Relaxed point defects in CuGa2SbTe2 (I-4m2)

Each is one defect in a periodic cell, named by the atoms that it adds and removes. Nearby atoms may have rearranged, and its site needn't be the most stable one. Unless it was free, the lattice is the bulk crystal's, which may come from another functional.

Te in place of one Sb atom (Cu25Ga50Sb24Te51, charge +1), relaxed in r2SCAN:
150
Lattice="-10.7237 -10.7237 -9.086 -10.7237 10.7237 -9.086 10.7237 -10.7237 -9.086" pbc="T T T"
Ga -8.56 -12.881 -24.256
Ga -8.487 -8.582 -24.316
Sb -6.425 -12.878 -22.719
Te -10.724 -8.58 -22.724
Sb -6.423 -8.58 -22.693
Ga -6.424 -10.743 -21.178
Ga -15.021 -6.413 -21.177
Ga -6.424 -6.415 -21.178
Ga -10.722 -6.349 -21.121
Te -4.286 -15.012 -19.58
Te -8.568 -10.713 -19.57
Te -4.284 -10.721 -19.582
Te -12.875 -6.443 -19.57
Te -8.569 -6.443 -19.571
Te -4.284 -6.436 -19.581
Te -17.159 -2.144 -19.578
Te -12.87 -2.147 -19.582
Te -8.575 -2.147 -19.582
Te -4.285 -2.145 -19.58
Cu -4.291 -12.866 -18.176
Cu -4.29 -8.579 -18.173
Cu -12.867 -4.289 -18.17
Cu -8.581 -4.289 -18.169
Cu -4.29 -4.291 -18.175
Cu -8.58 -8.578 -18.149
Te -2.134 -17.15 -16.773
Te -6.435 -12.866 -16.768
Te -2.146 -12.863 -16.77
Te -6.428 -8.58 -16.756
Te -2.145 -8.579 -16.767
Te -15.014 -4.291 -16.767
Te -10.724 -4.291 -16.758
Te -6.433 -4.292 -16.766
Te -2.145 -4.295 -16.769
Te -19.315 -0.011 -16.776
Te -15.018 -0.003 -16.768
Te -10.725 0.001 -16.767
Te -6.431 -0.003 -16.766
Te -2.132 -0.01 -16.773
Te -10.723 -8.58 -16.749
Ga -2.165 -15.001 -15.171
Ga 2.162 -15.002 -15.171
Ga -6.437 -10.727 -15.164
Ga -2.148 -10.72 -15.166
Ga 2.145 -10.72 -15.166
Ga -10.725 -6.431 -15.157
Ga -6.436 -6.432 -15.163
Ga -2.148 -6.439 -15.166
Ga 2.145 -6.438 -15.166
Ga -2.166 -2.158 -15.17
Ga -15.002 -2.146 -15.171
Ga -10.725 -2.141 -15.168
Ga -6.446 -2.146 -15.17
Ga -15.009 2.144 -15.176
Ga -10.726 2.144 -15.17
Ga -6.44 2.144 -15.174
Ga -2.238 2.143 -15.229
Sb -0.001 -15.003 -13.655
Sb -0.001 -2.155 -13.656
Sb -4.299 -15.002 -13.631
Sb 4.298 -15.004 -13.632
Sb -8.578 -10.726 -13.631
Sb -4.292 -10.718 -13.633
Sb -0.002 -10.722 -13.636
Sb 4.289 -10.719 -13.634
Sb -12.871 -6.432 -13.631
Sb -8.579 -6.432 -13.631
Sb -4.291 -6.44 -13.633
Sb -0.001 -6.438 -13.635
Sb 4.289 -6.44 -13.634
Sb -4.299 -2.155 -13.631
Sb -12.866 -2.145 -13.632
Sb -8.583 -2.145 -13.632
Sb -12.871 2.144 -13.632
Sb -8.579 2.144 -13.631
Sb -4.302 2.145 -13.605
Ga -8.575 -12.869 -12.099
Ga -4.291 -12.854 -12.092
Ga 0.001 -12.86 -12.09
Ga 4.293 -12.856 -12.093
Ga -8.575 -8.579 -12.104
Ga -4.285 -8.579 -12.094
Ga 0.001 -8.58 -12.092
Ga 4.288 -8.579 -12.094
Ga -12.87 -4.288 -12.1
Ga -8.575 -4.288 -12.099
Ga -4.29 -4.302 -12.093
Ga 0.001 -4.298 -12.091
Ga 4.293 -4.302 -12.094
Ga -12.865 -0.001 -12.1
Ga -8.58 0 -12.099
Ga -4.297 -0.019 -12.091
Ga -12.865 4.289 -12.099
Ga -8.58 4.29 -12.099
Ga 0.002 -0.087 -12.033
Te -10.722 -8.579 -10.508
Te -6.435 -8.58 -10.501
Te -2.144 -8.579 -10.494
Te 2.146 -8.578 -10.494
Te 6.439 -8.578 -10.502
Te -10.722 -4.28 -10.503
Te -6.435 -4.288 -10.493
Te -2.145 -4.286 -10.496
Te 2.149 -4.286 -10.497
Te -10.723 0.005 -10.498
Te -6.437 0.004 -10.494
Te -2.152 0.01 -10.484
Te -10.722 4.287 -10.498
Te -6.436 4.289 -10.494
Te -10.722 8.571 -10.504
Cu -6.438 -10.721 -9.089
Cu -2.147 -10.724 -9.088
Cu 2.145 -10.724 -9.087
Cu 6.438 -10.721 -9.089
Cu -10.726 -6.431 -9.112
Cu -6.439 -6.437 -9.088
Cu -2.147 -6.433 -9.087
Cu 2.144 -6.432 -9.087
Cu 6.436 -6.436 -9.089
Cu -10.725 -2.138 -9.091
Cu -6.435 -2.142 -9.089
Cu -2.143 -2.145 -9.084
Cu 2.142 -2.144 -9.085
Cu -10.725 2.145 -9.087
Cu -6.435 2.146 -9.085
Cu -2.144 2.145 -9.062
Cu -10.724 6.43 -9.091
Cu -6.434 6.434 -9.088
Te -8.593 -6.427 -7.687
Te -4.294 -6.432 -7.68
Te -0.002 -6.435 -7.68
Te 4.292 -6.431 -7.679
Te -8.58 -2.14 -7.683
Te -4.291 -2.143 -7.682
Te 0 -2.144 -7.673
Te -8.58 2.145 -7.681
Te -4.297 2.144 -7.67
Te -8.58 6.429 -7.683
Ga -4.28 -4.288 -6.085
Ga -0.001 -4.294 -6.082
Ga 4.277 -4.287 -6.084
Ga -4.29 -0.004 -6.078
Ga -0.001 -0.005 -6.07
Ga -4.29 4.292 -6.078
Sb -2.142 -4.29 -4.546
Sb 2.14 -4.29 -4.545
Sb -2.147 -0.003 -4.546
Ga -2.146 -2.146 -3.014
Ga -2.146 2.145 -3.019
Cu 0 -0.003 -0.026

Sb in place of one Te atom (Cu25Ga50Sb26Te49, charge -1), relaxed in r2SCAN:
150
Lattice="-10.7237 -10.7237 -9.086 -10.7237 10.7237 -9.086 10.7237 -10.7237 -9.086" pbc="T T T"
Ga -8.579 -8.58 -24.244
Sb -6.424 -12.876 -22.728
Sb -10.724 -8.579 -22.71
Sb -6.428 -8.579 -22.712
Ga -10.723 -10.718 -21.159
Ga -6.437 -10.736 -21.188
Ga -15.008 -6.421 -21.188
Ga -10.722 -6.44 -21.16
Ga -6.437 -6.421 -21.19
Te -4.295 -15.008 -19.583
Te -8.56 -10.71 -19.578
Te -4.29 -10.72 -19.585
Te -12.883 -6.444 -19.577
Te -8.56 -6.443 -19.576
Te -4.29 -6.433 -19.587
Te -12.866 -2.152 -19.578
Te -17.149 -2.148 -19.581
Te -8.577 -2.148 -19.578
Te -4.294 -2.147 -19.583
Cu -4.287 -17.157 -18.177
Cu -8.586 -12.858 -18.168
Cu -4.291 -12.865 -18.17
Cu -4.272 -8.577 -18.175
Cu -12.862 -4.296 -18.168
Cu -8.584 -4.293 -18.171
Cu -4.29 -4.291 -18.17
Cu -8.551 -8.577 -18.147
Sb -10.724 -8.579 -16.892
Te -2.143 -17.159 -16.763
Te -6.437 -12.857 -16.762
Te -2.144 -12.868 -16.76
Te -6.406 -8.579 -16.76
Te -2.136 -8.579 -16.755
Te -15.011 -4.302 -16.761
Te -10.723 -4.281 -16.753
Te -6.437 -4.301 -16.763
Te -2.143 -4.29 -16.759
Te -19.306 0 -16.764
Te -15.015 -0.002 -16.766
Te -10.725 0.004 -16.762
Te -6.434 -0.001 -16.766
Te -2.142 0 -16.764
Ga -10.725 -10.627 -15.269
Ga -10.726 -6.532 -15.269
Ga -2.147 -15.015 -15.16
Ga 2.144 -15.015 -15.16
Ga -6.464 -10.716 -15.152
Ga -2.151 -10.725 -15.157
Ga 2.149 -10.725 -15.157
Ga -14.987 -6.444 -15.152
Ga -6.463 -6.442 -15.153
Ga -2.152 -6.434 -15.157
Ga 2.148 -6.434 -15.156
Ga -15.005 -2.154 -15.173
Ga -10.725 -2.151 -15.175
Ga -6.446 -2.153 -15.174
Ga -2.147 -2.144 -15.159
Ga 2.144 -2.144 -15.16
Ga -15.014 2.144 -15.169
Ga -10.725 2.145 -15.169
Ga -6.436 2.145 -15.169
Ga -2.148 2.144 -15.158
Sb -4.301 -15.005 -13.641
Sb -0.001 -15.021 -13.624
Sb 4.302 -15.003 -13.642
Sb -8.622 -10.727 -13.647
Sb -4.303 -10.725 -13.635
Sb -0.001 -10.728 -13.63
Sb 4.301 -10.724 -13.635
Sb -12.828 -6.43 -13.647
Sb -8.622 -6.431 -13.647
Sb -4.303 -6.433 -13.635
Sb -0.002 -6.43 -13.629
Sb 4.301 -6.431 -13.635
Sb -4.304 -2.154 -13.642
Sb -12.863 -2.15 -13.631
Sb -8.587 -2.149 -13.631
Sb -0.001 -2.137 -13.623
Sb -12.869 2.144 -13.631
Sb -8.581 2.145 -13.631
Sb -4.298 2.145 -13.626
Ga -8.569 -12.85 -12.106
Ga -4.284 -12.866 -12.097
Ga 0.001 -12.872 -12.092
Ga 4.287 -12.864 -12.097
Ga -8.571 -8.579 -12.124
Ga -4.289 -8.579 -12.101
Ga 0.001 -8.579 -12.097
Ga 4.292 -8.577 -12.101
Ga -12.874 -4.306 -12.106
Ga -8.571 -4.306 -12.107
Ga -4.284 -4.292 -12.097
Ga 0.002 -4.285 -12.091
Ga 4.286 -4.29 -12.097
Ga -12.872 -0.006 -12.1
Ga -8.575 -0.005 -12.1
Ga -4.284 -0.013 -12.103
Ga -12.87 4.295 -12.101
Ga -8.573 4.295 -12.1
Te -10.722 -8.578 -10.518
Te -6.431 -8.577 -10.502
Te -2.144 -8.579 -10.498
Te 2.148 -8.576 -10.498
Te 6.435 -8.577 -10.502
Te -10.722 -4.289 -10.508
Te -6.426 -4.285 -10.497
Te -2.143 -4.283 -10.492
Te 2.146 -4.278 -10.491
Te -10.723 0 -10.503
Te -6.431 0.003 -10.501
Te -2.16 0.009 -10.49
Te -10.722 4.292 -10.503
Te -6.43 4.289 -10.498
Te -10.721 8.579 -10.508
Cu -10.724 -10.72 -9.099
Cu -6.437 -10.722 -9.091
Cu -2.145 -10.726 -9.088
Cu 2.143 -10.722 -9.088
Cu 6.436 -10.722 -9.091
Cu -10.724 -6.437 -9.098
Cu -6.437 -6.434 -9.091
Cu -2.145 -6.433 -9.088
Cu 2.144 -6.429 -9.088
Cu -10.725 -2.147 -9.091
Cu -6.435 -2.141 -9.084
Cu -2.138 -2.141 -9.08
Cu -10.726 2.146 -9.092
Cu -6.454 2.145 -9.087
Cu -2.173 2.144 -9.061
Cu -10.723 6.438 -9.089
Cu -6.433 6.432 -9.083
Te -8.582 -6.435 -7.677
Te -4.291 -6.432 -7.679
Te -0.001 -6.438 -7.676
Te 4.29 -6.431 -7.68
Te 0 -2.156 -7.664
Te -8.582 -2.145 -7.674
Te -4.289 -2.135 -7.677
Te -8.592 2.145 -7.668
Te -4.317 2.143 -7.674
Te -8.58 6.433 -7.672
Ga -4.28 -4.281 -6.087
Ga -0.001 -4.286 -6.088
Ga 4.279 -4.281 -6.086
Ga -4.264 0.006 -6.066
Sb -2.104 -0.003 -4.561
Sb -2.139 -4.285 -4.544
Sb 2.139 -4.285 -4.544
Ga -2.15 -2.127 -3.02
Ga -2.149 2.145 -3.039
